Relaxed structures from a DFT study of an O vacancy near the interface of Al2O3 on Al0.25Ga0.75N(0001)

They can include metastable forms and reference structures, such as a clean host or a free molecule. Learned potentials proposed many of the starting structures, and made any amorphous part.

A periodic cell (Al71Ga56H4N75O78, charge +1, net moment 1 μB), relaxed in r2SCAN:
284
Lattice="11.4785 0 0 -0.4415 11.47 0 -0.3357 -0.4538 23.5157" pbc="T T T"
N 3.521 0.871 0.006
N 5.595 3.175 0.027
N 0.827 10.072 0.046
N 8.735 2.389 0.135
N 2.549 3.99 0.113
N 10.962 4.782 0.098
N 7.858 5.492 0.059
N 4.745 6.312 0.142
N 0.367 1.67 0.167
N 3.999 9.309 0.207
N 9.085 10.879 0.194
N 6.544 0.154 0.293
N 1.755 7.067 0.261
N 10.051 7.827 0.296
N 6.946 8.599 0.262
Al 5.191 1.457 0.727
Ga 2.193 2.162 0.708
Ga 10.488 2.994 0.735
Ga 7.367 3.706 0.684
Ga 4.338 4.47 0.743
Ga 2.59 10.606 0.739
Ga 10.936 11.319 0.731
Al 8.303 0.695 0.832
Ga 1.232 5.241 0.794
Ga 9.592 5.988 0.804
Ga 6.551 6.733 0.807
Al 3.504 7.567 0.819
Ga 0.369 8.334 0.834
Ga 8.723 9.098 0.907
Al 5.672 9.848 0.883
N 8.252 0.667 2.723
N 5.182 1.39 2.666
N 2.159 2.158 2.684
N 10.52 2.962 2.69
N 7.405 3.72 2.679
N 4.323 4.494 2.705
N 1.244 5.296 2.747
N 6.527 6.789 2.743
N 3.407 7.553 2.711
N 2.562 10.656 2.7
N 10.941 11.36 2.695
N 9.618 6.007 2.757
N 0.398 8.296 2.776
N 8.739 9.086 2.814
N 5.663 9.891 2.755
Al 6.515 0.184 3.336
Al 3.45 0.923 3.323
Ga 0.367 1.683 3.329
Ga 8.74 2.461 3.337
Ga 5.643 3.194 3.313
Ga 2.554 3.968 3.328
Ga 3.871 9.354 3.349
Ga 10.955 4.737 3.374
Ga 7.842 5.492 3.363
Ga 4.752 6.279 3.357
Al 1.689 7.038 3.363
Ga 10.079 7.797 3.384
Ga 6.962 8.576 3.404
Ga 0.806 10.111 3.367
Ga 9.172 10.889 3.388
N 6.526 0.176 5.236
N 3.407 0.891 5.242
N 0.311 1.715 5.296
N 8.782 2.47 5.303
N 5.645 3.214 5.274
N 2.545 3.973 5.286
N 10.925 4.702 5.336
N 7.812 5.541 5.314
N 4.794 6.312 5.312
N 1.665 7.032 5.265
N 10.035 7.833 5.334
N 3.839 9.38 5.298
N 0.823 10.124 5.322
N 9.173 10.835 5.34
N 6.992 8.557 5.354
Ga 8.287 0.678 5.925
Ga 5.177 1.426 5.893
Ga 2.097 2.187 5.931
Al 10.503 2.953 5.939
Ga 7.417 3.729 5.917
Ga 4.318 4.502 5.891
Ga 1.22 5.25 5.942
Ga 9.606 6.022 5.926
Al 6.531 6.802 5.913
Ga 3.425 7.576 5.918
Ga 0.347 8.324 5.931
Al 8.735 9.082 5.932
Ga 5.635 9.864 5.911
Al 2.548 10.628 5.914
Ga 11.39 -0.086 5.953
N 5.16 1.444 7.847
N 4.264 4.494 7.837
N 6.531 6.807 7.805
N 8.747 9.098 7.833
N 2.562 10.604 7.817
N -0.063 -0.05 7.917
N 8.282 0.705 7.886
N 2.055 2.228 7.918
N 10.491 2.906 7.858
N 7.438 3.703 7.878
N 1.24 5.224 7.925
N 9.61 6.016 7.873
N 3.422 7.618 7.874
N 0.338 8.315 7.888
N 5.581 9.87 7.863
Ga 5.627 3.233 8.436
Ga 4.755 6.299 8.415
Ga 6.499 0.187 8.5
Ga 3.395 0.92 8.496
Al 0.326 1.693 8.532
Al 8.743 2.447 8.468
Al 2.562 3.973 8.476
Ga 10.895 4.723 8.512
Ga 7.836 5.527 8.486
Ga 1.664 7.047 8.507
Ga 10.047 7.795 8.519
Ga 6.957 8.617 8.452
Al 3.85 9.376 8.467
Ga 0.804 10.095 8.529
Ga 9.188 10.884 8.502
N 4.758 6.284 10.34
N 8.763 2.464 10.359
N 5.599 3.27 10.379
N 2.632 3.99 10.398
N 6.928 8.697 10.395
N 3.843 9.41 10.368
N 6.452 0.196 10.466
N 3.37 0.889 10.473
N 0.297 1.696 10.491
N 10.847 4.707 10.494
N 7.799 5.547 10.45
N 1.663 7.023 10.493
N 10.041 7.769 10.479
N 0.842 10.05 10.5
N 9.205 10.887 10.455
Ga 7.398 3.718 10.928
Ga 1.204 5.197 10.914
Ga 5.127 1.509 11.024
Ga 2.089 2.224 11.036
Al 10.442 2.937 11.046
Al 4.373 4.561 10.972
Ga 6.486 6.874 10.987
Ga 3.468 7.594 10.957
Ga 8.732 9.117 11.025
Al 5.579 9.905 11.001
Ga 8.266 0.681 11.078
Ga 0.322 8.267 11.146
Al 2.547 10.6 11.108
Ga -0.065 -0.167 11.162
Ga 9.515 6.029 11.225
H 8.268 0.674 12.614
O 4.702 4.745 12.736
O 5.299 9.884 12.745
O 7.349 3.407 12.776
O 1.07 4.976 12.763
O 3.79 7.447 12.773
O 6.55 7.372 12.769
O 4.775 2.007 12.86
O 10.41 2.976 12.882
O 9.03 8.993 12.871
O 2.584 10.792 12.905
O 1.912 2.394 12.981
O -0.242 10.777 12.98
O 8.975 6.178 13.089
O 0.179 7.913 13.069
Al 5.704 3.394 13.631
Al 0.555 3.456 13.632
Al 8.1 7.694 13.615
Al 5.218 8.268 13.683
Al 8.775 2.9 13.779
Al 3.868 5.973 13.769
Al 0.765 6.392 13.801
Al 10.583 9.296 13.911
Al 4.15 10.741 13.856
Al 3.365 2.148 13.98
Al 1.16 11.187 14.181
O 8.719 1.323 14.633
O 11.041 5.576 14.744
O 2.324 6.153 14.681
O 5.576 0.375 14.835
O 4.137 3.554 14.834
Al 9.264 5.781 14.906
O 4.976 6.707 14.883
O 6.904 8.489 14.904
O 4.195 9.283 14.875
O 3.137 0.672 14.988
O 0.461 0.852 15.039
O 6.68 2.901 15.111
O 9.018 4.004 15.094
O 0.755 9.688 15.123
O 9.508 10.214 15.123
O 9.34 7.683 15.193
Al 10.181 0.467 15.263
Al 7.081 1.063 15.444
O 0.794 3.407 15.378
O 7.455 5.837 15.649
Al 8.066 9.481 15.885
Al 6.295 7.101 15.95
Al 7.491 4.1 16.238
Al 4.561 0.737 16.372
Al -0.158 4.767 16.356
O 7.341 11.005 16.37
Al 2.311 6.317 16.459
Al 0.566 1.955 16.557
Al 4.361 3.861 16.58
Al 4.003 9.013 16.572
O 2.492 8.074 16.74
O 10.349 1.263 16.8
Al 0.999 9.126 16.763
O 9.691 5.726 16.906
O 6.194 1.288 17.073
O 3.859 2.259 17.113
O 0.748 6.06 17.06
Al 9.584 7.506 17.096
O 5.273 7.869 17.23
O 5.928 4.396 17.257
O 3.305 5.122 17.302
O 10.84 8.759 17.338
O 3.982 10.641 17.301
O 7.995 8.448 17.398
O -0.21 3.402 17.555
O 8.493 3.668 17.706
Al 7.232 0.218 17.923
O 1.572 1.348 17.981
Al 9.629 2.36 17.967
O 1.597 9.805 18.347
Al 9.093 5.206 18.603
O 8.523 1.069 18.652
Al 3.297 2.228 18.792
O 6.042 10.449 18.948
O 9.723 7.097 18.957
Al 5.084 7.571 18.984
Al 10.44 9.31 19.003
Al 1.628 -0.067 19.09
Al 5.909 4.509 19.071
O 2.128 3.584 19.2
Al 2.946 5.204 19.243
Al 7.339 9.194 19.203
Al 4.213 10.559 19.211
O -0.53 11.006 19.192
Al 0.304 3.351 19.335
O 4.693 5.91 19.343
O 3.789 8.736 19.261
O 8.842 10.04 19.297
O 3.48 0.512 19.441
O 1.751 6.564 19.399
O 10.567 2.07 19.503
O 4.796 3.174 19.527
O 10.667 4.821 19.52
Al 1.995 8.366 19.52
Al 9.889 0.393 19.581
O 7.53 5.145 19.575
Al -0.132 6.556 19.685
O 0.194 8.424 19.957
O 1.669 -0.375 21.011
O 6.715 1.955 21.2
O 0.575 3.506 21.216
O 3.079 5.02 21.166
O 7.285 9.383 21.15
O 4.087 10.546 21.168
O 9.269 0.491 21.279
O 2.136 8.582 21.337
O 3.424 2.185 21.422
Al 5.236 2.821 21.421
O 5.824 4.636 21.402
O 5.006 7.575 21.423
O 8.94 3.746 21.455
Al 7.605 5.013 21.527
O 10.858 6.271 21.454
Al 3.239 0.363 21.55
O 8.011 6.824 21.56
O 10.072 9.161 21.593
Al 0.536 9.498 21.632
Al 10.612 4.444 21.692
Al 8.336 2.004 21.754
Al 2.262 3.54 21.75
Al 4.522 5.8 21.786
Al 8.689 10.289 21.84
Al 3.763 8.934 21.86
Al 9.659 7.439 21.978
Al 6.701 7.968 21.96
H 0.026 1.216 22.661
H 6.196 -0.307 22.781
H 1.38 6.628 22.756

A periodic cell (Al71Ga56H4N75O78, charge +2), relaxed in r2SCAN:
284
Lattice="11.4785 0 0 -0.4415 11.47 0 -0.3357 -0.4538 23.5157" pbc="T T T"
N 3.494 0.904 0.017
N 7.868 5.561 0.015
N 4.77 6.363 0.028
N 2.546 4.014 0.097
N 10.954 4.793 0.082
N 0.851 10.094 0.082
N 0.366 1.697 0.179
N 8.726 2.44 0.17
N 1.753 7.087 0.243
N 6.942 8.664 0.247
N 4.013 9.332 0.172
N 9.131 10.926 0.17
N 10.05 7.831 0.339
N 6.532 0.195 0.352
Al 5.178 1.483 0.736
Ga 2.187 2.195 0.738
Ga 7.361 3.777 0.701
Ga 4.347 4.513 0.685
Al 8.316 0.706 0.842
Ga 10.507 3.02 0.769
Ga 1.23 5.267 0.789
Ga 9.599 6.006 0.826
Ga 6.559 6.807 0.762
Al 3.513 7.587 0.779
Ga 2.598 10.629 0.762
Ga 10.955 11.339 0.759
Ga 0.378 8.356 0.855
Ga 8.735 9.148 0.908
Al 5.666 9.882 0.906
N 4.336 4.521 2.649
N 8.263 0.688 2.725
N 5.181 1.423 2.664
N 2.166 2.181 2.694
N 10.528 2.981 2.701
N 7.405 3.753 2.666
N 1.249 5.315 2.734
N 6.535 6.818 2.704
N 3.419 7.57 2.675
N 2.579 10.675 2.71
N 10.955 11.381 2.712
N 9.623 6.019 2.763
N 0.41 8.314 2.784
N 8.746 9.113 2.811
N 5.662 9.911 2.766
Al 6.519 0.207 3.339
Al 3.458 0.943 3.339
Ga 8.743 2.483 3.343
Ga 5.641 3.223 3.312
Ga 2.569 3.995 3.321
Ga 4.764 6.302 3.337
Ga 0.376 1.701 3.351
Ga 10.966 4.756 3.389
Ga 7.841 5.524 3.364
Al 1.703 7.054 3.359
Ga 10.086 7.818 3.386
Ga 6.968 8.599 3.405
Ga 3.877 9.364 3.36
Ga 0.819 10.129 3.383
Ga 9.183 10.911 3.404
N 6.533 0.192 5.237
N 3.417 0.903 5.25
N 0.323 1.728 5.305
N 8.79 2.486 5.298
N 5.651 3.229 5.263
N 2.561 3.988 5.274
N 10.941 4.713 5.339
N 7.819 5.556 5.306
N 4.805 6.324 5.29
N 1.682 7.043 5.257
N 10.047 7.847 5.331
N 7.001 8.57 5.35
N 3.848 9.39 5.301
N 0.837 10.136 5.33
N 9.184 10.85 5.347
Ga 8.294 0.691 5.931
Ga 5.186 1.441 5.903
Ga 2.111 2.202 5.939
Al 10.513 2.963 5.944
Ga 7.423 3.742 5.915
Ga 4.329 4.519 5.892
Ga 1.239 5.264 5.947
Ga 9.618 6.034 5.923
Al 6.538 6.816 5.911
Ga 3.439 7.586 5.923
Ga 0.363 8.334 5.935
Al 8.746 9.094 5.935
Ga 5.643 9.878 5.918
Al 2.561 10.638 5.929
Ga -0.075 -0.076 5.965
N 4.278 4.501 7.833
N 6.538 6.81 7.798
N 8.761 9.1 7.831
N 2.577 10.609 7.831
N -0.048 -0.049 7.923
N 8.293 0.709 7.889
N 5.17 1.451 7.856
N 2.068 2.234 7.921
N 10.505 2.907 7.856
N 7.446 3.703 7.867
N 1.263 5.23 7.924
N 9.626 6.015 7.864
N 3.441 7.626 7.874
N 0.36 8.318 7.888
N 5.593 9.878 7.87
Ga 5.636 3.241 8.445
Ga 4.764 6.304 8.424
Ga 6.971 8.618 8.447
Ga 6.508 0.195 8.511
Ga 3.404 0.925 8.514
Al 0.339 1.693 8.539
Al 8.755 2.453 8.465
Al 2.581 3.974 8.484
Ga 10.917 4.722 8.503
Ga 7.848 5.526 8.467
Ga 1.689 7.054 8.516
Ga 10.068 7.796 8.508
Al 3.863 9.379 8.485
Ga 0.819 10.098 8.543
Ga 9.203 10.887 8.504
N 4.769 6.281 10.345
N 8.779 2.467 10.352
N 5.608 3.274 10.388
N 2.656 3.982 10.403
N 7.818 5.533 10.419
N 6.945 8.686 10.388
N 3.858 9.408 10.393
N 6.462 0.199 10.483
N 3.372 0.889 10.493
N 0.307 1.684 10.495
N 10.882 4.694 10.48
N 1.699 7.026 10.501
N 10.068 7.757 10.462
N 0.857 10.047 10.516
N 9.219 10.881 10.455
Ga 7.411 3.714 10.923
Ga 1.236 5.197 10.905
Ga 5.126 1.517 11.038
Al 10.461 2.93 11.042
Al 4.386 4.566 10.997
Ga 6.507 6.854 10.962
Ga 3.5 7.59 11.008
Ga 8.753 9.103 11.003
Al 5.605 9.894 11
Ga 8.286 0.683 11.066
Ga 2.087 2.228 11.063
Ga 0.345 8.256 11.144
Al 2.558 10.601 11.132
Ga -0.055 -0.178 11.182
Ga 9.546 6.002 11.168
H 8.329 0.703 12.602
O 1.137 4.981 12.746
O 6.589 7.283 12.748
O 5.362 9.84 12.749
O 7.345 3.372 12.769
O 4.742 4.779 12.764
O 3.863 7.443 12.828
O 9.057 8.942 12.837
O 4.724 2.055 12.862
O 10.405 2.972 12.88
O 2.607 10.789 12.946
O 1.856 2.406 13.003
O 9.007 6.078 13.02
O -0.239 10.746 13.004
O 0.222 7.885 13.067
Al 5.689 3.414 13.613
Al 8.154 7.61 13.553
Al 8.773 2.841 13.743
Al 0.515 3.531 13.669
Al 5.329 8.228 13.72
Al 0.81 6.371 13.794
Al 4.189 10.651 13.82
Al 3.959 5.994 13.861
Al 10.581 9.212 13.918
Al 3.313 2.184 13.993
Al 1.125 11.191 14.219
O 8.65 1.274 14.636
O -0.385 5.391 14.656
O 2.361 6.159 14.704
O 5.484 0.386 14.789
Al 9.305 5.677 14.804
O 6.949 8.476 14.787
O 4.093 3.596 14.854
O 4.27 9.26 14.91
O 5.057 6.74 15.022
O 9.542 7.571 15.026
O 0.355 0.793 15.107
O 3.019 0.758 15.057
O 6.626 2.915 15.102
O 9.019 3.913 15.094
O 0.758 9.675 15.149
O 9.477 10.156 15.12
Al 10.095 0.409 15.288
Al 6.995 1.083 15.383
O 0.796 3.337 15.423
O 7.503 5.805 15.566
Al 8.026 9.447 15.819
Al 6.501 7.184 16.075
Al 7.472 4.103 16.201
Al 4.468 0.755 16.327
Al -0.158 4.707 16.345
O 7.232 10.906 16.338
Al 2.312 6.326 16.467
Al 0.477 1.905 16.56
Al 4.342 3.88 16.59
Al 4.029 8.981 16.593
O 2.492 8.076 16.789
Al 0.965 9.131 16.792
O 10.18 1.189 16.861
O 9.716 5.65 16.864
Al 9.638 7.44 16.926
O 6.152 1.289 16.996
O 0.733 6.032 17.013
O 7.982 8.142 17.039
O 3.827 2.279 17.148
O 5.912 4.419 17.271
O 10.793 8.742 17.338
O 3.968 10.645 17.291
O 3.296 5.145 17.36
O 5.336 7.924 17.401
O -0.311 3.349 17.558
O 8.403 3.65 17.748
Al 7.05 0.09 17.815
O 1.439 1.382 18.021
Al 9.555 2.371 17.969
O 1.586 9.827 18.363
Al 9.078 5.245 18.572
O 8.277 0.843 18.833
Al 3.241 2.237 18.803
O 9.72 7.093 18.896
Al 10.219 9.171 19.036
O -0.639 10.911 19.002
Al 1.492 -0.073 19.074
Al 5.917 4.501 19.077
Al 4.939 7.592 19.094
O 2.084 3.587 19.205
Al 2.872 5.213 19.236
Al 3.983 10.62 19.185
O 5.752 10.88 19.206
Al 0.248 3.287 19.322
O 3.698 8.785 19.294
O 3.307 0.542 19.44
O 4.667 5.901 19.436
O 1.695 6.576 19.397
Al 9.863 0.298 19.539
O 10.43 2.016 19.507
O 10.636 4.794 19.517
Al 1.896 8.386 19.522
O 4.853 3.104 19.559
O 7.516 5.239 19.572
Al -0.181 6.552 19.681
O 8.794 10.016 19.799
O 0.115 8.424 19.96
Al 7.296 0.037 20.438
O 1.516 -0.352 21.01
O 3.054 5.015 21.144
O 6.713 1.63 21.19
O 0.525 3.448 21.202
O 5.093 7.703 21.203
O 3.947 10.618 21.181
O 9.05 0.549 21.251
O 2.085 8.59 21.337
O 3.385 2.188 21.412
Al 5.212 2.757 21.416
O 8.863 3.793 21.436
O 5.864 4.571 21.36
O 10.787 6.251 21.444
Al 7.59 5.162 21.513
O 7.954 7.053 21.521
O 6.971 9.957 21.512
Al 3.102 0.388 21.581
Al 2.224 3.546 21.742
Al 10.586 4.44 21.681
Al 4.552 5.789 21.66
O 10.133 9.114 21.745
Al 0.5 9.488 21.676
Al 3.712 8.992 21.832
Al 8.769 10.264 21.776
Al 8.344 2.122 21.859
Al 6.684 8.257 21.936
Al 9.649 7.437 22.039
H 0.048 1.25 22.673
H 1.37 6.65 22.738
H 6.196 -0.345 22.851
N 5.283 2.732 23.473

A periodic cell (Al71Ga56H4N75O78, charge +2), relaxed in r2SCAN:
284
Lattice="11.4785 0 0 -0.4415 11.47 0 -0.3357 -0.4538 23.5157" pbc="T T T"
N 3.515 0.896 0.012
N 7.877 5.535 0.019
N 4.771 6.355 0.039
N 0.833 10.086 0.049
N 8.748 2.402 0.121
N 2.554 4.01 0.087
N 10.963 4.787 0.079
N 0.384 1.686 0.182
N 1.759 7.083 0.239
N 4.02 9.325 0.164
N 6.558 0.185 0.328
N 10.057 7.844 0.304
N 6.957 8.635 0.266
N 9.153 10.932 0.346
Al 5.195 1.478 0.734
Ga 2.207 2.195 0.73
Ga 10.505 3.009 0.747
Ga 7.379 3.746 0.678
Ga 4.353 4.504 0.692
Ga 2.603 10.618 0.739
Ga 1.238 5.259 0.783
Ga 9.607 6.001 0.809
Ga 6.561 6.769 0.776
Al 3.519 7.581 0.78
Ga 0.384 8.348 0.844
Ga 11.01 11.349 0.822
Al 8.307 0.732 0.892
Al 5.677 9.874 0.892
Ga 8.735 9.102 0.957
N 5.19 1.411 2.663
N 2.175 2.178 2.69
N 10.533 2.973 2.69
N 7.419 3.741 2.657
N 4.341 4.516 2.657
N 1.256 5.309 2.73
N 6.539 6.806 2.713
N 3.424 7.566 2.675
N 2.581 10.667 2.693
N 8.261 0.692 2.759
N 9.632 6.019 2.75
N 0.414 8.309 2.776
N 8.752 9.098 2.844
N 5.672 9.907 2.757
N 10.976 11.378 2.75
Al 3.463 0.936 3.332
Ga 5.652 3.216 3.304
Ga 2.576 3.99 3.322
Ga 4.767 6.295 3.341
Al 6.519 0.2 3.353
Ga 0.387 1.708 3.36
Ga 8.753 2.486 3.357
Ga 10.972 4.75 3.378
Ga 7.851 5.512 3.358
Al 1.709 7.049 3.355
Ga 10.098 7.805 3.401
Ga 6.966 8.588 3.414
Ga 3.884 9.361 3.352
Ga 0.835 10.116 3.396
Ga 9.189 10.907 3.414
N 6.535 0.185 5.245
N 3.42 0.896 5.245
N 0.329 1.727 5.31
N 8.796 2.483 5.307
N 5.657 3.224 5.259
N 2.564 3.983 5.274
N 10.945 4.709 5.331
N 7.826 5.55 5.302
N 4.809 6.32 5.292
N 1.685 7.039 5.253
N 10.055 7.84 5.339
N 3.853 9.387 5.295
N 0.844 10.128 5.337
N 7.003 8.565 5.355
N 9.188 10.845 5.354
Ga 8.298 0.686 5.935
Ga 5.188 1.438 5.902
Ga 2.117 2.198 5.94
Al 10.519 2.962 5.948
Ga 7.426 3.739 5.916
Ga 4.334 4.513 5.889
Ga 1.243 5.259 5.943
Ga 9.623 6.026 5.924
Al 6.542 6.809 5.91
Ga 3.442 7.582 5.92
Ga 0.37 8.327 5.942
Al 8.75 9.088 5.937
Ga 5.645 9.873 5.923
Al 2.567 10.634 5.931
Ga -0.07 -0.079 5.967
N 4.28 4.498 7.829
N 6.542 6.806 7.796
N 8.764 9.097 7.832
N 2.58 10.606 7.831
N -0.045 -0.052 7.923
N 8.295 0.706 7.891
N 5.171 1.448 7.854
N 2.071 2.23 7.92
N 10.508 2.905 7.857
N 7.447 3.7 7.866
N 1.265 5.227 7.92
N 9.629 6.011 7.863
N 3.442 7.624 7.87
N 0.363 8.315 7.891
N 5.594 9.874 7.872
Ga 5.638 3.239 8.443
Ga 4.766 6.301 8.419
Ga 6.973 8.614 8.446
Ga 6.51 0.193 8.51
Ga 3.406 0.922 8.514
Al 0.342 1.69 8.54
Al 8.758 2.45 8.464
Al 2.583 3.971 8.481
Ga 10.921 4.719 8.503
Ga 7.85 5.523 8.465
Ga 1.692 7.05 8.516
Ga 10.07 7.792 8.508
Al 3.864 9.376 8.485
Ga 0.821 10.095 8.545
Ga 9.205 10.884 8.505
N 8.781 2.465 10.35
N 4.768 6.279 10.34
N 5.608 3.273 10.383
N 2.656 3.979 10.398
N 7.819 5.532 10.415
N 6.946 8.685 10.385
N 3.857 9.408 10.39
N 6.463 0.199 10.482
N 3.371 0.887 10.49
N 0.307 1.681 10.493
N 10.884 4.693 10.478
N 1.699 7.024 10.498
N 10.069 7.756 10.46
N 0.855 10.046 10.517
N 9.218 10.88 10.456
Ga 7.412 3.713 10.917
Ga 1.238 5.195 10.903
Ga 5.124 1.516 11.033
Al 10.462 2.928 11.041
Al 4.384 4.565 10.991
Ga 6.507 6.852 10.957
Ga 3.5 7.59 11.001
Ga 8.753 9.101 11.001
Al 5.605 9.893 10.995
Ga 8.286 0.684 11.065
Ga 2.086 2.226 11.062
Ga 0.345 8.255 11.146
Al 2.555 10.601 11.131
Ga -0.057 -0.18 11.186
Ga 9.547 6.001 11.163
H 8.329 0.714 12.603
O 1.145 4.979 12.742
O 6.588 7.282 12.741
O 5.362 9.844 12.743
O 4.715 2.059 12.849
O 7.342 3.373 12.759
O 4.734 4.779 12.758
O 3.861 7.448 12.82
O 9.053 8.943 12.834
O 10.404 2.972 12.876
O 2.6 10.793 12.944
O 1.848 2.404 12.997
O 9.008 6.08 13.009
O -0.249 10.738 13.007
O 0.223 7.882 13.065
Al 8.15 7.611 13.547
Al 5.68 3.416 13.601
Al 8.77 2.841 13.737
Al 0.511 3.534 13.672
Al 5.328 8.229 13.712
Al 0.812 6.369 13.788
Al 4.182 10.648 13.81
Al 3.956 6.001 13.85
Al 10.568 9.201 13.928
Al 3.305 2.179 13.986
Al 1.106 11.193 14.22
O 8.648 1.284 14.65
O -0.38 5.373 14.642
O 2.363 6.162 14.698
O 5.449 0.4 14.777
Al 9.312 5.675 14.786
O 6.945 8.486 14.772
O 4.093 3.579 14.851
O 4.266 9.261 14.901
O 5.06 6.74 15.004
O 9.568 7.568 15.006
O 0.331 0.794 15.106
O 2.987 0.764 15.059
O 6.629 2.92 15.078
O 9.023 3.915 15.084
O 9.454 10.151 15.131
O 0.746 9.676 15.154
Al 10.079 0.403 15.307
Al 6.967 1.094 15.357
O 0.805 3.328 15.424
O 7.509 5.81 15.531
Al 7.988 9.47 15.828
Al 6.503 7.182 16.054
Al 7.468 4.112 16.177
Al 4.427 0.763 16.323
Al -0.157 4.7 16.338
O 7.186 10.94 16.305
Al 2.31 6.329 16.461
Al 0.481 1.891 16.567
Al 4.327 3.871 16.587
Al 4.026 8.991 16.584
O 2.492 8.079 16.782
Al 0.963 9.131 16.795
O 10.19 1.138 16.908
O 9.716 5.663 16.86
Al 9.637 7.452 16.895
O 6.105 1.33 16.974
O 0.728 6.035 16.997
O 7.971 8.123 17.005
O 3.783 2.281 17.157
O 5.907 4.424 17.242
O 3.291 5.146 17.349
O 10.79 8.747 17.338
O 3.962 10.652 17.289
O 5.334 7.925 17.372
O -0.325 3.338 17.541
O 8.398 3.662 17.716
Al 7.028 0.159 17.78
O 1.385 1.34 18.044
Al 9.524 2.37 17.959
O 1.584 9.816 18.367
Al 9.077 5.245 18.558
O 8.291 0.898 18.764
Al 3.303 2.257 18.851
O 9.715 7.115 18.907
Al 5.921 4.507 19.05
Al 10.175 9.128 19.032
Al 1.517 -0.088 19.106
Al 4.938 7.583 19.054
O 5.821 10.754 19.131
O 2.087 3.578 19.197
Al 2.882 5.206 19.227
Al 4.029 10.612 19.193
O -0.607 10.833 19.186
Al 0.253 3.279 19.306
O 3.708 8.775 19.291
O 8.619 10.045 19.335
Al 9.908 0.317 19.416
O 3.348 0.539 19.431
O 4.673 5.904 19.412
O 1.7 6.57 19.38
O 10.422 2.027 19.5
O 4.835 3.147 19.535
O 10.642 4.799 19.49
Al 1.902 8.376 19.517
O 7.52 5.216 19.557
Al -0.173 6.542 19.674
O 0.114 8.406 19.976
Al 7.244 10.926 20.127
O 1.577 -0.345 21.028
O 3.053 5.024 21.137
O 9.069 0.405 21.174
O 6.694 1.757 21.181
O 0.53 3.447 21.19
O 5.103 7.683 21.222
O 3.989 10.598 21.166
O 2.094 8.589 21.329
O 3.406 2.195 21.393
Al 5.254 2.77 21.416
O 8.887 3.757 21.428
O 5.857 4.593 21.367
O 10.795 6.245 21.437
Al 7.602 5.099 21.505
O 7.975 6.964 21.518
O 7.168 9.769 21.5
Al 3.159 0.389 21.577
O 10.037 9.169 21.623
Al 0.502 9.503 21.631
Al 2.233 3.545 21.728
Al 10.587 4.424 21.679
Al 4.55 5.79 21.669
Al 8.299 2.047 21.77
Al 3.727 8.979 21.82
Al 9.646 7.441 21.996
Al 6.716 8.134 21.963
Al 8.796 10.326 22.077
H 0.074 1.215 22.676
H 1.378 6.646 22.734
H 6.23 -0.281 22.821
N 5.28 2.732 23.501
